Relaxed crystal structures

NOF3 (R3m), relaxed in r2SCAN+rVV10:
{"group": "R3m", "cell": {"a": 7.063, "c": 4.647}, "sites": [["N", "3a", 0, 0, 0], ["O", "3a", 0, 0, 0.2484], ["F", "9b", -0.1043, 0.1043, -0.1426]]}

C2O2F6 (C2), relaxed in r2SCAN+rVV10:
{"group": "C2", "cell": {"a": 8.113, "b": 4.614, "c": 7.516, "beta": 121.41}, "sites": [["O", "4c", 0.0746, 0, -0.0254], ["C", "4c", -0.0027, 0.1356, -0.2172], ["F", "4c", 0.1243, 0.0815, -0.2731], ["F", "4c", -0.0199, 0.4202, -0.2048], ["F", "4c", -0.1739, 0.0293, -0.3573]]}

(NO)(PF6) (Pa-3), relaxed in r2SCAN+rVV10:
{"group": "Pa-3", "cell": {"a": 9.402}, "sites": [["P", "4a", 0, 0, 0], ["P", "4b", 0.5, 0.5, 0.5], ["N", "8c", 0.2139, 0.2139, 0.2139], ["O", "8c", 0.2794, 0.2794, 0.2794], ["F", "24d", 0.0547, 0.5942, 0.3671], ["F", "24d", 0.0556, 0.1004, 0.6281]]}

SbNOF6 (Pa-3), relaxed in r2SCAN+rVV10:
{"group": "Pa-3", "cell": {"a": 9.878}, "sites": [["Sb", "4a", 0, 0, 0], ["Sb", "4b", 0.5, 0.5, 0.5], ["N", "8c", 0.2156, 0.2156, 0.2156], ["O", "8c", 0.2779, 0.2779, 0.2779], ["F", "24d", 0.0587, 0.6006, 0.3479], ["F", "24d", 0.0603, 0.1149, 0.6414]]}

(NO)(AsF6) (Pa-3), relaxed in r2SCAN+rVV10:
{"group": "Pa-3", "cell": {"a": 9.618}, "sites": [["As", "4a", 0, 0, 0], ["As", "4b", 0.5, 0.5, 0.5], ["N", "8c", 0.2145, 0.2145, 0.2145], ["O", "8c", 0.2785, 0.2785, 0.2785], ["F", "24d", 0.0569, 0.5976, 0.359], ["F", "24d", 0.0581, 0.1067, 0.6341]]}

(NO)(AsF6) (P1), relaxed in r2SCAN+rVV10:
{"group": "P1", "cell": {"a": 4.85, "b": 4.906, "c": 4.855, "alpha": 90.66, "beta": 103.61, "gamma": 103.57}, "sites": [["As", "1a", 0, 0, 0], ["N", "1a", 0.6279, 0.4872, 0.462], ["O", "1a", 0.4416, 0.5177, 0.5288], ["F", "1a", 0.3119, 0.214, -0.0701], ["F", "1a", -0.0499, 0.2809, 0.1836], ["F", "1a", 0.2125, -0.0877, 0.3093], ["F", "1a", -0.314, -0.2186, 0.0685], ["F", "1a", 0.0443, -0.2848, -0.1912], ["F", "1a", -0.2168, 0.0813, -0.3139]]}

(NO)(AsF6) (R3), relaxed in r2SCAN+rVV10:
{"group": "R3", "cell": {"a": 5.246, "c": 14.399}, "sites": [["As", "3a", 0, 0, 0], ["N", "3a", 0, 0, 0.4466], ["O", "3a", 0, 0, 0.521], ["F", "9b", 0.3027, 0.2147, 0.0718], ["F", "9b", -0.3052, -0.2155, -0.0678]]}
